Relaxed structures: P63/mmc Ti2AlN(0001) on Cm B4C(010)

15 cells of Ti2AlN(0001) on 3 of B4C(010), with [1-210] along [100]; the film is strained by +2.9% and −2.0% in the plane and −0.2% along its normal. The learned potential PET-MAD placed the film on the substrate, for up to three pairs of terminations. DFT then relaxed up to 6 Å on each side of the interface, with the rest of the substrate held and the rest of the film rigid, and the same atoms of each slab alone.

The strained slab of P63/mmc Ti2AlN(0001) alone (30 Al, 30 N and 60 Ti atoms), relaxed in r2SCAN+rVV10:
120
Lattice="-4.2107 7.6664 0 -10.9132 -7.6664 0 0 0 25.6" pbc="T T F"
Ti -10.318 -6.101 7.169
Ti -11.722 -3.545 7.169
Ti -8.697 -3.545 7.169
Ti -5.672 -3.545 7.169
Ti -13.125 -0.99 7.169
Ti -10.1 -0.989 7.169
Ti -7.076 -0.99 7.169
Ti -4.051 -0.99 7.169
Ti -11.504 1.566 7.169
Ti -8.479 1.566 7.169
Ti -5.455 1.566 7.169
Ti -2.43 1.566 7.169
Ti -6.858 4.121 7.169
Ti -3.833 4.121 7.169
Ti -5.237 6.677 7.169
N -10.243 -4.397 8.291
N -7.218 -4.397 8.291
N -11.647 -1.841 8.291
N -8.622 -1.842 8.291
N -5.597 -1.842 8.291
N -13.05 0.714 8.291
N -10.026 0.714 8.291
N -7.001 0.714 8.291
N -3.976 0.714 8.291
N -0.951 0.714 8.291
N -8.404 3.269 8.291
N -5.38 3.269 8.291
N -2.355 3.269 8.291
N -6.783 5.825 8.291
N -3.758 5.825 8.291
Ti -11.791 -5.249 9.449
Ti -8.767 -5.249 9.449
Ti -13.195 -2.693 9.449
Ti -10.17 -2.693 9.449
Ti -7.146 -2.693 9.45
Ti -4.121 -2.693 9.449
Ti -14.599 -0.138 9.449
Ti -11.574 -0.138 9.449
Ti -8.549 -0.138 9.449
Ti -5.524 -0.138 9.449
Ti -2.499 -0.138 9.449
Ti -9.953 2.418 9.449
Ti -6.928 2.418 9.449
Ti -3.903 2.418 9.449
Ti -5.307 4.973 9.449
Al -10.287 -6.086 11.685
Al -11.691 -3.53 11.685
Al -8.666 -3.53 11.685
Al -5.641 -3.53 11.685
Al -13.095 -0.975 11.685
Al -10.07 -0.975 11.685
Al -7.045 -0.975 11.685
Al -4.02 -0.975 11.685
Al -11.473 1.581 11.685
Al -8.449 1.581 11.685
Al -5.424 1.581 11.685
Al -2.399 1.581 11.685
Al -6.827 4.136 11.685
Al -3.803 4.136 11.685
Al -5.206 6.692 11.685
Ti -11.779 -5.241 13.887
Ti -8.754 -5.241 13.887
Ti -13.183 -2.686 13.887
Ti -10.158 -2.686 13.887
Ti -7.133 -2.686 13.887
Ti -4.108 -2.686 13.887
Ti -14.586 -0.13 13.887
Ti -11.562 -0.13 13.887
Ti -8.537 -0.13 13.887
Ti -5.512 -0.13 13.887
Ti -2.487 -0.13 13.887
Ti -9.94 2.425 13.887
Ti -6.916 2.425 13.887
Ti -3.891 2.425 13.887
Ti -5.294 4.981 13.887
N -10.237 -4.393 15.043
N -7.212 -4.393 15.043
N -11.64 -1.838 15.043
N -8.616 -1.838 15.043
N -5.591 -1.838 15.043
N -13.044 0.718 15.043
N -10.019 0.718 15.043
N -6.994 0.718 15.043
N -3.97 0.718 15.043
N -0.945 0.718 15.043
N -8.398 3.273 15.043
N -5.373 3.273 15.043
N -2.348 3.273 15.043
N -6.777 5.829 15.043
N -3.752 5.829 15.043
Ti -10.315 -6.098 16.207
Ti -11.718 -3.543 16.207
Ti -8.693 -3.543 16.207
Ti -5.668 -3.543 16.207
Ti -13.122 -0.988 16.207
Ti -10.097 -0.988 16.207
Ti -7.072 -0.988 16.207
Ti -4.047 -0.988 16.207
Ti -11.5 1.568 16.207
Ti -8.476 1.568 16.207
Ti -5.451 1.568 16.207
Ti -2.426 1.568 16.207
Ti -6.854 4.123 16.207
Ti -3.83 4.123 16.207
Ti -5.233 6.679 16.207
Al -11.829 -5.267 18.432
Al -8.805 -5.267 18.432
Al -13.233 -2.712 18.432
Al -10.208 -2.712 18.432
Al -7.183 -2.712 18.432
Al -4.159 -2.712 18.432
Al -14.636 -0.156 18.432
Al -11.612 -0.156 18.432
Al -8.587 -0.156 18.432
Al -5.562 -0.156 18.432
Al -2.537 -0.156 18.432
Al -9.99 2.399 18.432
Al -6.966 2.399 18.432
Al -3.941 2.399 18.432
Al -5.344 4.955 18.432

The interface (30 Al, 216 B, 54 C, 30 N and 60 Ti atoms), relaxed in r2SCAN+rVV10:
390
Lattice="-4.2107 7.6664 0 -10.9132 -7.6664 0 0 0 43.2" pbc="T T F"
B -13.189 0.155 7.022
B -8.148 0.155 7.022
B -3.107 0.155 7.022
B -9.268 -6 7.271
B -8.437 1.666 7.271
B -3.396 1.666 7.271
B -10.441 -7.148 7.651
B -9.61 0.518 7.651
B -4.569 0.518 7.651
B -13.008 -1.323 7.764
B -7.966 -1.323 7.764
B -2.925 -1.323 7.764
B -12.078 1.213 8.115
B -7.037 1.213 8.115
B -1.996 1.213 8.115
C -8.681 -5.173 8.416
C -7.85 2.494 8.416
C -2.809 2.494 8.416
C -10.808 0.466 8.507
C -5.767 0.466 8.507
C -0.726 0.466 8.507
B -8.012 -3.769 8.571
C -8.864 -2.376 8.568
C -3.822 -2.376 8.568
B -11.478 -1.01 8.56
B -6.437 -1.01 8.56
B -7.182 3.897 8.571
B -2.14 3.897 8.571
C -2.992 5.29 8.568
B -5.606 6.657 8.56
B -10.519 -2.452 8.681
B -5.477 -2.452 8.681
B -4.647 5.214 8.681
B -11.523 -3.641 9.444
B -6.482 -3.641 9.444
B -5.651 4.025 9.444
B -12.99 -1.131 9.516
B -7.948 -1.131 9.516
B -2.907 -1.131 9.516
B -10.9 -6.654 9.865
B -9.35 -5.713 9.855
B -10.07 1.012 9.865
B -5.028 1.012 9.865
B -8.519 1.953 9.855
B -3.478 1.953 9.855
B -12.992 -2.816 10.024
B -7.951 -2.816 10.024
B -11.523 -1.926 10.032
B -6.482 -1.926 10.032
B -7.12 4.85 10.024
B -5.651 5.741 10.032
B -10.898 -4.936 10.386
B -13.591 0.205 10.402
B -8.549 0.205 10.402
B -3.508 0.205 10.402
B -10.067 2.73 10.386
B -5.026 2.73 10.386
B -10.919 -7.652 11.312
B -9.344 -4.74 11.308
C -10.805 -1.384 11.341
C -5.764 -1.384 11.341
B -10.089 0.014 11.312
B -5.047 0.014 11.312
B -12.58 1.423 11.292
B -7.539 1.423 11.292
B -2.498 1.423 11.292
C -10.943 1.492 11.292
C -5.902 1.492 11.292
C -0.86 1.492 11.292
B -8.513 2.927 11.308
B -3.472 2.927 11.308
C -4.933 6.282 11.341
C -8.681 -3.299 11.35
B -9.756 -2.356 11.352
B -4.714 -2.356 11.352
C -7.85 4.367 11.35
C -2.809 4.367 11.35
B -3.884 5.31 11.352
B -10.883 -4.933 12.21
B -13.594 0.189 12.219
B -8.553 0.189 12.219
B -3.511 0.189 12.219
B -10.053 2.734 12.21
B -5.011 2.734 12.21
B -10.874 -6.65 12.746
B -9.377 -5.744 12.733
B -12.98 -2.817 12.669
B -7.939 -2.817 12.669
B -11.483 -1.911 12.683
B -6.441 -1.911 12.683
B -10.044 1.016 12.746
B -5.003 1.016 12.746
B -8.547 1.923 12.733
B -3.506 1.923 12.733
B -7.108 4.849 12.669
B -5.611 5.756 12.683
B -11.489 -3.645 13.197
B -6.447 -3.645 13.197
B -12.989 -1.1 13.206
B -7.947 -1.1 13.206
B -2.906 -1.1 13.206
B -5.617 4.022 13.197
C -8.718 -5.231 14.106
B -7.978 -3.835 14.106
B -10.486 -2.415 14.106
B -5.445 -2.415 14.106
C -8.833 -2.328 14.106
C -3.792 -2.328 14.106
B -11.45 -0.895 14.106
B -6.409 -0.895 14.106
B -1.368 -0.895 14.106
C -10.776 0.557 14.106
C -5.735 0.557 14.106
C -0.693 0.557 14.106
B -11.865 1.486 14.106
B -6.824 1.486 14.106
B -1.782 1.486 14.106
C -7.887 2.435 14.106
C -2.846 2.435 14.106
B -7.147 3.832 14.106
B -2.106 3.832 14.106
B -4.614 5.252 14.106
C -2.962 5.339 14.106
B -11.489 -3.645 15.015
B -6.447 -3.645 15.015
B -12.989 -1.1 15.006
B -7.947 -1.1 15.006
B -2.906 -1.1 15.006
B -5.617 4.022 15.015
B -10.874 -6.65 15.465
B -9.377 -5.744 15.479
B -12.98 -2.817 15.542
B -7.939 -2.817 15.542
B -11.483 -1.911 15.528
B -6.441 -1.911 15.528
B -10.044 1.016 15.465
B -5.003 1.016 15.465
B -8.547 1.923 15.479
B -3.506 1.923 15.479
B -7.108 4.849 15.542
B -5.611 5.756 15.528
B -10.883 -4.933 16.002
B -13.594 0.189 15.993
B -8.553 0.189 15.993
B -3.511 0.189 15.993
B -10.053 2.734 16.002
B -5.011 2.734 16.002
B -9.345 -4.728 16.902
C -8.671 -3.277 16.902
B -9.759 -2.347 16.902
B -4.718 -2.347 16.902
C -10.823 -1.398 16.902
C -5.782 -1.398 16.902
B -10.083 -0.002 16.902
B -5.042 -0.002 16.902
B -12.591 1.418 16.902
B -7.55 1.418 16.902
B -2.509 1.418 16.902
C -10.939 1.506 16.902
C -5.897 1.506 16.902
C -0.856 1.506 16.902
B -8.514 2.938 16.902
B -3.473 2.938 16.902
C -7.84 4.39 16.902
C -2.799 4.39 16.902
B -3.888 5.319 16.902
C -4.951 6.268 16.902
B -4.211 7.665 16.902
B -10.883 -4.933 17.802
B -13.594 0.189 17.81
B -8.553 0.189 17.81
B -3.511 0.189 17.81
B -10.053 2.734 17.802
B -5.011 2.734 17.802
B -10.874 -6.65 18.338
B -9.377 -5.744 18.324
B -12.98 -2.817 18.261
B -7.939 -2.817 18.261
B -11.483 -1.911 18.275
B -6.441 -1.911 18.275
B -10.044 1.016 18.338
B -5.003 1.016 18.338
B -8.547 1.923 18.324
B -3.506 1.923 18.324
B -7.108 4.849 18.261
B -5.611 5.756 18.275
B -11.489 -3.645 18.789
B -6.447 -3.645 18.789
B -12.989 -1.1 18.797
B -7.947 -1.1 18.797
B -2.906 -1.1 18.797
B -5.617 4.022 18.789
C -3.799 -2.319 19.65
C -7.822 2.442 19.635
C -8.711 -5.243 19.684
B -7.968 -3.845 19.7
B -10.481 -2.41 19.71
C -8.839 -2.353 19.72
B -5.444 -2.414 19.694
B -11.443 -0.888 19.692
B -6.411 -0.91 19.702
B -1.387 -0.897 19.7
C -10.761 0.548 19.658
C -0.702 0.543 19.686
B -11.85 1.479 19.689
B -6.768 1.477 19.742
B -1.803 1.468 19.749
B -7.128 3.833 19.652
B -2.139 3.84 19.745
B -4.62 5.268 19.717
C -2.976 5.358 19.705
C -5.69 0.525 19.754
C -2.867 2.421 19.755
B -6.423 -3.643 20.588
B -12.976 -1.079 20.642
B -7.949 -1.144 20.601
B -2.938 -1.106 20.573
B -5.616 4.022 20.581
B -11.536 -3.563 20.669
B -9.915 1.009 20.917
B -10.848 -6.717 21.013
B -9.409 -5.795 20.995
B -8.45 1.912 20.987
B -7.164 4.869 21.026
B -6.462 -1.908 21.125
B -11.378 -1.83 21.149
B -5.632 5.77 21.137
B -7.946 -2.882 21.168
B -13.133 -2.769 21.172
B -4.975 0.913 21.173
B -3.507 1.875 21.179
B -8.48 0.205 21.476
B -10.008 2.699 21.505
B -10.958 -4.931 21.599
B -13.595 0.186 21.64
B -5.035 2.713 21.57
B -3.499 0.092 21.708
C -10.851 1.39 22.279
C -7.962 4.424 22.273
B -9.43 -4.884 22.384
B -9.933 0.103 22.359
B -12.481 1.353 22.405
B -7.502 1.354 22.381
C -0.903 1.495 22.398
B -10.921 -7.585 22.532
C -5.934 -1.391 22.525
C -10.427 -1.318 22.482
C -5.927 1.436 22.543
B -2.471 1.357 22.496
B -8.445 2.834 22.48
C -3.095 4.468 22.539
C -8.598 -3.512 22.567
C -5.19 6.492 22.557
B -3.611 2.917 22.671
B -5.153 -0.01 22.752
B -11.283 -3.464 22.866
B -4.824 -2.331 23.051
B -2.367 -0.473 23.148
B -4.238 5.393 23.108
B -9.764 -2.574 23.215
B -9.975 2.529 23.209
B -5.433 2.912 23.206
B -11.08 -5.041 23.296
B -7.01 3.645 23.26
B -7.006 -3.985 23.406
B -11.536 -1.748 23.422
B -12.8 -2.712 23.46
B -8.372 -4.937 23.561
B -6.468 -2.454 23.556
B -7.49 5.224 23.604
Ti -9.824 -6.027 24.846
Ti -9.865 -0.936 24.846
Ti -1.936 1.588 24.813
Ti -8.175 1.806 24.798
Ti -4.884 6.687 24.837
Ti -6.585 -0.823 24.897
Ti -5.027 1.604 24.885
Ti -11.137 1.75 24.909
Ti -3.422 4.218 24.865
Ti -11.313 -3.489 25.03
Ti -5.282 -3.423 25.033
Ti -8.315 -3.306 25.014
Ti -12.787 -0.958 24.982
Ti -3.623 -0.915 25.004
Ti -6.369 4.166 25.151
N -9.63 0.842 26.009
N -6.608 0.86 26.02
N -8.231 -1.633 26.107
N -12.652 0.803 26.111
N -3.509 0.82 26.064
N -0.52 0.775 26.052
N -1.939 3.301 26.093
N -3.365 5.876 26.145
N -9.823 -4.319 26.152
N -6.839 -4.273 26.206
N -11.268 -1.736 26.211
N -5.209 -1.711 26.169
N -4.895 3.304 26.198
N -7.985 3.368 26.197
N -6.358 5.923 26.188
Ti -8.154 0.018 27.196
Ti -3.449 2.479 27.242
Ti -11.364 -5.196 27.254
Ti -8.369 -5.156 27.282
Ti -12.79 -2.635 27.291
Ti -9.756 -2.573 27.285
Ti -3.724 -2.587 27.326
Ti -6.758 -2.545 27.29
Ti -14.197 -0.052 27.252
Ti -11.158 -0.007 27.252
Ti -5.115 -0.001 27.273
Ti -2.058 -0.035 27.262
Ti -9.557 2.508 27.278
Ti -6.515 2.473 27.294
Ti -4.872 5.057 27.3
Al -9.868 -5.984 29.505
Al -11.271 -3.428 29.505
Al -8.247 -3.428 29.505
Al -5.222 -3.428 29.505
Al -12.675 -0.873 29.505
Al -9.65 -0.873 29.505
Al -6.625 -0.873 29.505
Al -3.601 -0.873 29.505
Al -11.054 1.683 29.505
Al -8.029 1.683 29.505
Al -5.004 1.683 29.505
Al -1.979 1.683 29.505
Al -6.408 4.238 29.505
Al -3.383 4.238 29.505
Al -4.787 6.794 29.505
Ti -11.36 -5.139 31.707
Ti -8.335 -5.139 31.707
Ti -12.763 -2.584 31.707
Ti -9.738 -2.584 31.707
Ti -6.713 -2.584 31.707
Ti -3.689 -2.584 31.707
Ti -14.167 -0.028 31.707
Ti -11.142 -0.028 31.707
Ti -8.117 -0.028 31.707
Ti -5.092 -0.028 31.707
Ti -2.067 -0.028 31.707
Ti -9.521 2.527 31.707
Ti -6.496 2.527 31.707
Ti -3.471 2.527 31.707
Ti -4.875 5.083 31.707
N -9.817 -4.291 32.862
N -6.792 -4.291 32.862
N -11.221 -1.736 32.862
N -8.196 -1.736 32.862
N -5.171 -1.736 32.862
N -12.624 0.82 32.862
N -9.599 0.82 32.862
N -6.575 0.82 32.862
N -3.55 0.82 32.862
N -0.525 0.82 32.862
N -7.978 3.375 32.862
N -4.953 3.375 32.862
N -1.929 3.375 32.862
N -6.357 5.931 32.862
N -3.332 5.931 32.862
Ti -9.895 -5.997 34.027
Ti -11.298 -3.441 34.027
Ti -8.274 -3.441 34.027
Ti -5.249 -3.441 34.027
Ti -12.702 -0.886 34.027
Ti -9.677 -0.886 34.027
Ti -6.652 -0.886 34.027
Ti -3.628 -0.886 34.027
Ti -11.081 1.67 34.027
Ti -8.056 1.67 34.027
Ti -5.031 1.67 34.027
Ti -2.006 1.67 34.027
Ti -6.435 4.225 34.027
Ti -3.41 4.225 34.027
Ti -4.814 6.781 34.027
Al -11.41 -5.165 36.252
Al -8.385 -5.165 36.252
Al -12.813 -2.61 36.252
Al -9.788 -2.61 36.252
Al -6.764 -2.61 36.252
Al -3.739 -2.61 36.252
Al -14.217 -0.054 36.252
Al -11.192 -0.054 36.252
Al -8.167 -0.054 36.252
Al -5.142 -0.054 36.252
Al -2.118 -0.054 36.252
Al -9.571 2.501 36.252
Al -6.546 2.501 36.252
Al -3.521 2.501 36.252
Al -4.925 5.057 36.252
